Relaxed surfaces of MnTi3O8 (Cmmm)

Miller indices refer to the conventional cell with roughly a = 6.4 Å, b = 6.4 Å, c = 5.9 Å. A slab's termination, or an adsorbate's site, needn't be the most stable one. Unless it was free, the lattice is the bulk crystal's, which may come from another functional.

A (010) slab (8 Mn, 64 O and 24 Ti atoms), relaxed in r2SCAN+U:
96
Lattice="8.7127 0 0 0.743 8.681 0 0 0 26.8581" pbc="T T F"
O 3.319 1.131 7.265
O 1.41 3.21 7.265
O 8.046 5.471 7.265
O 6.138 7.551 7.265
Ti 4.356 0 8.229
Ti 0.372 4.34 8.229
O 0.912 0.837 8.427
O 5.832 1.355 8.439
Mn 2.364 2.17 8.416
O 7.608 2.985 8.439
O 3.816 3.503 8.427
O 5.64 5.178 8.427
O 1.847 5.695 8.439
Mn 7.092 6.511 8.416
O 3.623 7.326 8.439
O 8.544 7.844 8.427
Ti 7.718 1.084 8.775
Ti 5.723 3.257 8.775
Ti 3.733 5.424 8.775
Ti 1.738 7.597 8.775
O 3.344 1.102 9.758
O 1.383 3.238 9.758
O 8.072 5.442 9.758
O 6.111 7.578 9.758
O 7.733 1.067 10.582
O 5.708 3.273 10.582
O 3.748 5.408 10.582
O 1.723 7.614 10.582
Ti 3.353 1.092 11.589
Ti 1.374 3.247 11.589
Ti 8.081 5.433 11.589
Ti 6.102 7.588 11.589
O 5.282 0.849 11.804
O 1.41 1.294 11.773
O 3.318 3.046 11.772
O 8.158 3.491 11.804
O 1.297 5.19 11.804
O 6.137 5.635 11.773
O 8.045 7.386 11.772
O 4.174 7.831 11.804
Mn 0 0 11.864
Mn 4.727 4.34 11.864
Ti 6.72 2.17 12.041
Ti 2.735 6.51 12.041
O 7.757 1.039 13.08
O 5.682 3.3 13.08
O 3.772 5.38 13.08
O 1.697 7.64 13.08
O 3.319 1.131 13.778
O 1.41 3.211 13.778
O 8.047 5.471 13.778
O 6.138 7.551 13.778
Ti 4.357 0.001 14.817
Ti 0.372 4.341 14.817
Mn 2.364 2.171 14.994
Mn 7.092 6.511 14.994
O 0.954 0.876 15.086
O 5.795 1.321 15.055
O 7.646 3.02 15.054
O 3.774 3.465 15.086
O 5.682 5.217 15.086
O 1.81 5.661 15.055
O 3.661 7.361 15.054
O 8.502 7.805 15.086
Ti 7.724 1.078 15.269
Ti 5.718 3.263 15.269
Ti 3.739 5.418 15.269
Ti 1.733 7.604 15.269
O 3.344 1.103 16.277
O 1.384 3.237 16.277
O 8.072 5.443 16.277
O 6.112 7.578 16.277
O 7.733 1.068 17.1
O 5.709 3.273 17.1
O 3.748 5.409 17.1
O 1.724 7.613 17.1
Ti 3.359 1.087 18.083
Ti 1.369 3.254 18.083
Ti 8.087 5.427 18.083
Ti 6.097 7.594 18.083
Mn 0 0 18.442
O 5.244 0.815 18.419
O 1.452 1.333 18.431
O 3.276 3.008 18.431
O 8.196 3.525 18.419
Mn 4.728 4.34 18.442
O 1.26 5.156 18.419
O 6.18 5.673 18.431
O 8.004 7.348 18.431
O 4.212 7.866 18.419
Ti 6.72 2.17 18.629
Ti 2.735 6.511 18.629
O 7.758 1.039 19.593
O 5.682 3.301 19.593
O 3.773 5.38 19.593
O 1.697 7.641 19.593

A (100) slab (8 Mn, 64 O and 24 Ti atoms), relaxed in r2SCAN+U:
96
Lattice="8.7346 0 0 0.7849 8.6993 0 0 0 26.9067" pbc="T T F"
O 4.368 0.001 7.339
O 2.381 2.175 7.32
O 0.393 4.35 7.339
O 7.14 6.525 7.32
Ti 3.362 1.101 8.401
Ti 1.399 3.25 8.401
Ti 8.122 5.451 8.401
Ti 6.159 7.6 8.401
O 6.88 0.256 8.489
O 8.647 1.871 8.489
O 4.848 2.479 8.489
O 6.616 4.094 8.489
O 2.905 4.606 8.489
O 4.672 6.221 8.489
O 0.873 6.829 8.489
O 2.641 8.444 8.489
Mn 0 0 8.76
Ti 6.748 2.176 8.805
Mn 4.76 4.35 8.76
Ti 2.773 6.525 8.805
O 4.369 0.001 9.838
O 0.394 4.351 9.838
O 2.381 2.176 9.878
O 7.141 6.525 9.878
O -0.001 -0.001 10.544
O 4.759 4.349 10.544
O 6.747 2.175 10.592
O 2.772 6.524 10.592
Ti 4.367 0 11.639
Ti 0.392 4.349 11.639
Mn 2.381 2.175 11.702
Mn 7.14 6.525 11.702
O 2.424 0.267 11.813
O 4.277 1.96 11.816
O 0.483 2.39 11.813
O 2.336 4.084 11.816
O 7.184 4.616 11.813
O 9.037 6.31 11.816
O 5.243 6.74 11.813
O 7.096 8.433 11.816
Ti 7.751 1.077 11.959
Ti 5.744 3.273 11.959
Ti 3.776 5.426 11.959
Ti 1.769 7.623 11.959
O 0.001 0.001 13.145
O 6.748 2.176 13.099
O 4.76 4.35 13.145
O 2.773 6.525 13.099
O 2.379 2.174 13.761
O 9.126 4.349 13.808
O 7.139 6.524 13.761
O 5.151 8.698 13.808
Ti 3.364 1.098 14.948
Ti 1.396 3.251 14.948
Ti 8.123 5.448 14.948
Ti 6.156 7.601 14.948
O 6.837 0.215 15.091
O 8.69 1.908 15.094
O 4.803 2.441 15.091
O 6.656 4.134 15.094
O 2.862 4.565 15.091
O 4.716 6.258 15.094
O 0.828 6.79 15.091
O 2.681 8.484 15.094
Mn -0.001 -0.001 15.204
Mn 4.759 4.349 15.204
Ti 6.748 2.175 15.267
Ti 2.773 6.525 15.267
O 4.368 0 16.315
O 0.393 4.35 16.315
O 2.38 2.175 16.363
O 7.14 6.525 16.363
O -0.001 -0.001 17.029
O 4.759 4.349 17.029
O 6.746 2.174 17.069
O 2.771 6.523 17.069
Ti 4.367 -0.001 18.102
Mn 2.38 2.175 18.146
Ti 0.392 4.349 18.102
Mn 7.139 6.524 18.146
O 2.468 0.304 18.418
O 4.235 1.919 18.418
O 0.524 2.43 18.418
O 2.291 4.045 18.418
O 7.227 4.653 18.418
O 8.995 6.268 18.418
O 5.284 6.78 18.418
O 7.051 8.395 18.418
Ti 7.752 1.074 18.506
Ti 5.741 3.275 18.506
Ti 3.777 5.423 18.506
Ti 1.766 7.624 18.506
O -0.001 -0.001 19.587
O 6.747 2.174 19.568
O 4.759 4.349 19.587
O 2.772 6.524 19.568

A (112) slab (10 Mn, 80 O and 30 Ti atoms), relaxed in r2SCAN+U:
120
Lattice="9.0976 0 0 4.5068 10.839 0 0 0 26.1656" pbc="T T F"
O 3.188 4.203 7.372
O 7.737 4.203 7.372
O 3.58 6.933 7.414
O 8.128 6.933 7.414
O 3.662 1.485 7.494
O 8.21 1.485 7.494
O 7.781 9.72 7.463
O 12.33 9.72 7.463
Ti 2.491 2.743 8.207
Ti 7.04 2.743 8.207
Ti 4.317 5.432 8.212
Ti 8.866 5.432 8.212
Ti 7.05 8.227 8.166
Ti 11.598 8.227 8.166
Mn 4.419 0.06 8.263
Mn 8.968 0.06 8.263
O 1.374 1.142 8.873
O 5.922 1.142 8.873
O 5.422 3.866 8.9
O 9.971 3.866 8.9
O 5.893 6.577 8.861
O 10.442 6.577 8.861
O 5.389 9.3 8.858
O 9.938 9.3 8.858
O 3.202 2.675 9.907
O 7.751 2.675 9.907
O 3.616 5.323 9.9
O 8.165 5.323 9.9
O 7.682 8.074 9.886
O 12.231 8.074 9.886
O 8.184 10.795 9.892
O 12.733 10.795 9.892
Ti 2.18 1.106 10.604
Ti 6.729 1.106 10.604
Mn 4.562 3.804 10.597
Mn 9.11 3.804 10.597
Ti 6.67 6.495 10.55
Ti 11.219 6.495 10.55
Ti 4.596 9.197 10.578
Ti 9.145 9.197 10.578
O 5.415 2.306 11.337
O 9.964 2.306 11.337
O 5.874 4.95 11.339
O 10.423 4.95 11.339
O 5.385 7.663 11.405
O 9.934 7.663 11.405
O 5.9 10.389 11.366
O 10.449 10.389 11.366
O 3.133 1.055 12.326
O 7.682 1.055 12.326
O 3.656 3.772 12.294
O 8.205 3.772 12.294
O 3.138 6.495 12.332
O 7.686 6.495 12.332
O 8.191 9.161 12.346
O 12.74 9.161 12.346
Ti 4.528 2.216 13.083
Ti 9.077 2.216 13.083
Ti 2.235 4.968 13.064
Ti 6.784 4.968 13.064
Mn 4.507 7.636 13.083
Mn 9.056 7.636 13.083
Ti 6.779 10.304 13.102
Ti 11.327 10.304 13.102
O 5.922 3.378 13.84
O 10.471 3.378 13.84
O 5.371 6.11 13.82
O 9.92 6.11 13.82
O 5.876 8.777 13.834
O 10.425 8.777 13.834
O 0.851 0.661 13.871
O 5.4 0.661 13.871
O 3.641 2.127 14.829
O 8.189 2.127 14.829
O 3.113 4.883 14.8
O 7.662 4.883 14.8
O 3.629 7.609 14.76
O 8.177 7.609 14.76
O 7.689 10.322 14.826
O 12.238 10.322 14.826
Mn 4.494 0.629 15.568
Mn 9.043 0.629 15.568
Ti 2.326 3.326 15.561
Ti 6.875 3.326 15.561
Ti 4.417 6.074 15.587
Ti 8.966 6.074 15.587
Ti 6.893 8.777 15.615
Ti 11.441 8.777 15.615
O 1.305 1.757 16.259
O 5.853 1.757 16.259
O 5.378 4.476 16.274
O 9.927 4.476 16.274
O 5.88 7.198 16.28
O 10.429 7.198 16.28
O 5.398 9.949 16.266
O 9.946 9.949 16.266
O 3.633 0.567 17.266
O 8.182 0.567 17.266
O 3.133 3.291 17.293
O 7.682 3.291 17.293
O 3.624 5.971 17.308
O 8.173 5.971 17.308
O 7.669 8.695 17.305
O 12.218 8.695 17.305
Mn 4.636 4.373 17.903
Mn 9.185 4.373 17.903
Ti 2.015 1.689 17.959
Ti 6.564 1.689 17.959
Ti 6.513 7.045 17.999
Ti 11.062 7.045 17.999
Ti 4.696 9.839 17.954
Ti 9.245 9.839 17.954
O 5.394 2.947 18.672
O 9.943 2.947 18.672
O 5.781 5.552 18.703
O 10.33 5.552 18.703
O 1.319 0.23 18.793
O 5.868 0.23 18.793
O 5.434 8.338 18.751
O 9.983 8.338 18.751

A (111) slab (4 Mn, 32 O and 12 Ti atoms), relaxed in r2SCAN+U with the first 18 atoms held:
48
Lattice="4.5488 0 0 0.021 7.4438 0 0 0 28.5887" pbc="T T F"
O 3.668 5.268 11.825
Ti 4.549 6.996 12.051
O 0.86 1.28 12.277
O 3.174 2.716 12.775
Ti 2.264 4.43 12.943
O 1.384 6.146 13.152
O 3.647 0.209 13.666
Mn 4.528 1.884 13.852
O 0.86 3.56 14.037
O 3.144 5.066 14.551
Ti 2.264 6.783 14.76
O 1.333 1.053 14.928
O 3.647 2.488 15.426
Ti 4.528 4.217 15.652
O 0.86 5.945 15.878
O 3.174 7.38 16.376
Ti 2.243 1.65 16.544
O 1.363 3.367 16.753
O 3.467 3.431 7.24
O 1.761 6.424 7.576
Ti 2.416 4.758 7.938
O 3.667 0.777 8.199
Ti 4.367 2.395 8.536
O 0.987 4.043 8.788
Ti 2.354 7.334 9.078
O 3.354 5.584 9.255
O 1.376 1.518 9.47
O 3.595 3.062 10.045
Mn 0.081 4.722 10.336
O 0.934 6.353 10.464
O 3.163 0.433 10.926
Ti 2.236 2.032 11.18
O 1.346 3.817 11.376
O 3.645 4.896 17.246
Mn 4.527 6.608 17.45
O 0.855 0.78 17.653
O 3.156 2.289 18.152
Ti 2.362 3.95 18.273
O 1.29 5.701 18.51
O 3.636 7.147 19.078
O 0.949 3.127 19.417
Ti 4.523 1.337 19.497
O 3.204 4.654 19.936
Ti 2.021 6.318 20.059
O 1.358 0.489 20.414
Mn 0.036 3.883 20.713
O 3.842 2.242 20.934
O 1 5.269 21.264

A (110) slab (6 Mn, 48 O and 18 Ti atoms), relaxed in r2SCAN+U with the first 30 atoms held:
72
Lattice="7.4438 0 0 -1.8844 7.2014 0 0 0 27.8631" pbc="T T F"
O 1.939 2.512 11.416
O 4.719 6.113 11.416
O 6.829 1.561 11.899
O 4.445 3.401 11.899
O 2.165 5.162 11.899
O -0.219 7.002 11.899
Ti 5.099 1.784 12.776
Mn 2.767 3.584 12.776
Ti 0.435 5.384 12.776
Mn 5.547 7.185 12.776
O 5.753 0.166 13.653
O 3.368 2.007 13.653
O 1.088 3.767 13.653
O -1.296 5.607 13.653
O 0.815 1.055 14.136
O 3.594 4.656 14.136
O 5.945 2.879 14.166
O 1.281 6.48 14.166
Ti 2.526 0.883 15.05
Ti 0.215 2.668 15.05
Ti 5.306 4.484 15.05
Ti 2.995 6.268 15.05
O 4.24 0.672 15.934
O -0.424 4.272 15.934
O 1.927 2.496 15.964
O 4.706 6.096 15.964
O 6.817 1.544 16.448
O 4.432 3.385 16.448
O 2.152 5.145 16.448
O -0.232 6.985 16.448
O 6.719 1.375 7.324
O 4.294 3.248 7.324
O 2.055 4.976 7.324
O -0.371 6.849 7.324
Ti 5.206 1.922 8.208
Ti 0.542 5.523 8.208
Mn 0.018 0.024 8.31
Mn 2.798 3.624 8.31
O 5.674 0.082 9.055
O 3.308 1.909 9.055
O 1.01 3.683 9.055
O -1.357 5.51 9.055
O 0.782 1.013 9.614
O 5.932 2.863 9.62
O 3.562 4.614 9.614
O 1.268 6.463 9.62
Ti 2.566 0.93 10.491
Ti 0.25 2.718 10.491
Ti 5.346 4.531 10.491
Ti 3.03 6.319 10.491
O 4.243 0.675 11.379
O -0.421 4.276 11.379
Ti 5.131 1.825 17.306
Mn 2.758 3.572 17.341
Ti 0.467 5.426 17.306
Mn 5.537 7.173 17.341
O 5.719 0.11 18.19
O 3.323 1.96 18.19
O 1.055 3.711 18.19
O -1.342 5.561 18.19
O 0.714 0.924 18.728
O 3.493 4.525 18.728
O 5.834 2.736 18.781
O 1.17 6.337 18.781
Ti 2.589 0.947 19.553
Ti 0.261 2.745 19.553
Ti 5.369 4.548 19.553
Ti 3.04 6.346 19.553
O 4.097 0.486 20.507
O -0.567 4.087 20.507
O 1.678 2.174 20.571
O 4.458 5.775 20.571

A (311) slab (6 Mn, 48 O and 18 Ti atoms, net moment 2 μB), relaxed in r2SCAN+U with the first 29 atoms held:
72
Lattice="7.4438 0 0 1.8716 8.5317 0 0 0 26.6133" pbc="T T F"
O 5.492 2.865 11.189
O 0.602 1.802 11.288
Mn 0 0 11.387
O 8.714 6.73 11.486
O 3.824 5.667 11.584
Ti 7.203 3.497 11.871
O 5.765 0.313 12.226
O 3.178 1.338 12.188
Ti 6.983 7.009 12.347
O 1.473 4.148 12.506
O 6.33 5.172 12.467
Ti 4.892 1.988 12.822
O 2.699 8.35 13.109
O 5.253 7.288 13.208
Mn 4.651 5.485 13.307
O 4.05 3.683 13.406
O 6.604 2.621 13.504
Ti 2.539 0.451 13.791
O 2.973 5.799 14.146
O 7.829 6.823 14.107
Ti 2.319 3.962 14.267
O 4.253 1.102 14.426
O 1.666 2.126 14.387
Ti 2.099 7.474 14.742
O 5.479 5.304 15.029
O 8.033 4.241 15.127
Mn 7.431 2.439 15.226
O 6.829 0.637 15.325
O 3.811 8.106 15.424
O 2.147 7.627 7.158
O 1.089 4.745 7.283
O 5.517 0.461 7.364
Mn 1.672 6.244 7.895
Ti 7.145 0.984 8.138
O 6.321 2.787 8.335
O 4.969 7.494 8.334
O 7.486 6.458 8.49
O 1.366 1.604 8.608
Ti 7.046 4.507 8.6
Ti 6.577 8.252 8.783
O 5.264 4.909 9.138
O 2.664 5.926 9.252
Mn 4.641 3.109 9.399
O 3.988 1.341 9.453
O 6.591 0.208 9.663
Ti 4.522 6.676 9.882
Ti 2.23 1.577 10.246
O 2.904 3.427 10.187
O 7.844 4.35 10.206
O 3.519 8.218 10.531
O 6.113 7.248 10.58
Ti 2.206 5.041 11.02
Ti 7.098 5.831 15.725
O 5.755 2.746 16.034
O 3.067 3.907 16.145
Ti 5.154 0.953 16.388
O 1.467 6.603 16.379
O 6.353 7.634 16.399
Ti 4.958 4.297 16.806
O 0.877 2.301 16.87
Mn 4.682 7.977 16.995
O 3.365 1.143 17.2
O 6.6 5.018 17.264
O 4.238 6.142 17.299
Ti 2.507 6.284 17.811
Ti 2.528 3.14 17.916
O 6.04 0.918 18.024
O 3.101 8.114 18.175
Ti 0.381 1.255 18.255
O 4.282 3.44 18.291
O 1.986 4.827 18.629
O 1.518 2.208 19.253

A (511) slab (10 Mn, 80 O and 30 Ti atoms, net moment 2 μB), relaxed in r2SCAN+U with the first 53 atoms held:
120
Lattice="8.7346 0 0 -3.1648 11.3377 0 0 0 28.2542" pbc="T T F"
O 1.987 3.347 11.63
O 1.104 10.375 11.601
O -0.392 5.635 11.7
O -2.674 9.945 11.728
Mn -0.785 10.16 11.665
Ti 2.58 9.108 11.975
O -0.839 8.336 12.203
O 0 1.273 12.286
O 6.355 3.537 12.275
Ti 5.962 8.074 12.28
O 4.029 7.812 12.358
Ti 0.61 7.041 12.585
O 5.864 6.204 12.832
O 4.367 1.464 12.931
Mn 3.975 5.988 12.896
O 3.582 10.513 12.861
O 2.086 5.773 12.96
Ti 7.34 4.936 13.207
O 3.921 4.164 13.434
Ti 1.987 3.902 13.512
O 1.595 8.439 13.517
O -0.785 10.703 13.506
O 0.054 3.641 13.589
Ti 5.37 2.869 13.817
Mn 0 1.817 14.127
O 1.889 2.032 14.064
O -0.392 6.341 14.092
O 6.845 1.601 14.191
O 5.962 8.63 14.162
Ti 3.365 0.764 14.438
O 6.355 4.268 14.749
O 3.975 6.532 14.737
Ti 3.582 11.068 14.743
O 5.516 11.33 14.665
O 1.649 10.807 14.82
Ti -1.77 10.035 15.048
O 4.367 2.17 15.323
O 3.484 9.198 15.295
O 1.987 4.458 15.393
O -0.294 8.767 15.422
Mn 1.595 8.983 15.358
Ti 4.96 7.93 15.669
O 1.541 7.159 15.897
O 2.38 0.096 15.98
O 0 2.36 15.968
Ti -0.392 6.897 15.974
O 6.409 6.635 16.051
Ti 2.99 5.863 16.279
O -0.491 5.026 16.526
O 6.747 0.286 16.624
Mn 6.355 4.811 16.589
O 5.962 9.336 16.554
O 4.465 4.596 16.653
O -0.794 8.854 7.422
O 4.063 10.893 7.627
O -1.629 11.307 7.584
O 5.954 6.722 7.98
Mn 5.647 11.029 8.28
O 1.65 8.979 8.392
Ti 0.045 10.156 8.378
O 3.983 4.749 8.615
O 5.49 9.322 8.619
Ti -1.75 7.963 8.735
Ti 3.488 9.308 8.696
O 3.498 7.429 8.935
O 4.239 0.253 9.083
O -0.271 6.756 9.076
Mn 1.607 7.118 9.115
O 2.07 2.588 9.249
Ti 4.961 6.084 9.408
O 1.507 5.24 9.569
O -0.001 0.491 9.789
O 6.472 4.713 9.767
O -0.784 9.562 9.855
Ti 3.066 4.036 9.972
Ti -0.351 5.058 9.964
O -0.477 3.15 10.235
O 4.567 2.757 10.395
O 6.016 7.448 10.43
O 3.513 9.873 10.407
Mn 6.378 3.013 10.56
Ti 1.159 2.019 10.657
Ti 4.37 0.828 10.787
O 6.349 1.168 10.877
O 2.43 0.614 11.103
O 3.969 5.457 11.066
O 1.589 7.738 11.106
Ti 4.624 11.284 11.498
Ti 0.86 3.674 16.928
O 6.289 3.018 17.137
O 1.576 9.53 17.175
O 4.021 7.287 17.284
O 2.42 2.459 17.403
Ti 4.397 2.777 17.428
Mn 2.357 0.652 17.681
Ti 7.669 1.706 17.675
O 4.181 0.88 17.836
O 2.031 5.167 17.831
O -0.315 7.345 17.913
O 0.501 0.434 18.041
Ti 2.531 10.993 18.221
O 6.399 5.462 18.347
Ti -2.733 9.867 18.307
O -0.029 3.096 18.376
O -0.881 10.237 18.448
O 4.096 9.698 18.66
Ti 0.577 8.981 18.844
O 6.679 1.012 19.018
Mn 4.061 7.905 18.972
O 4.543 3.362 19.184
O 2.18 7.761 19.197
O 5.862 8.135 19.196
Ti 1.984 5.972 19.439
Ti -1.097 6.702 19.619
O 1.578 10.266 19.61
Ti 5.33 4.95 19.7
O 3.897 6.163 19.855
O 0.43 5.675 20.166
O -0.42 8.229 20.258
O 6.514 5.682 20.811
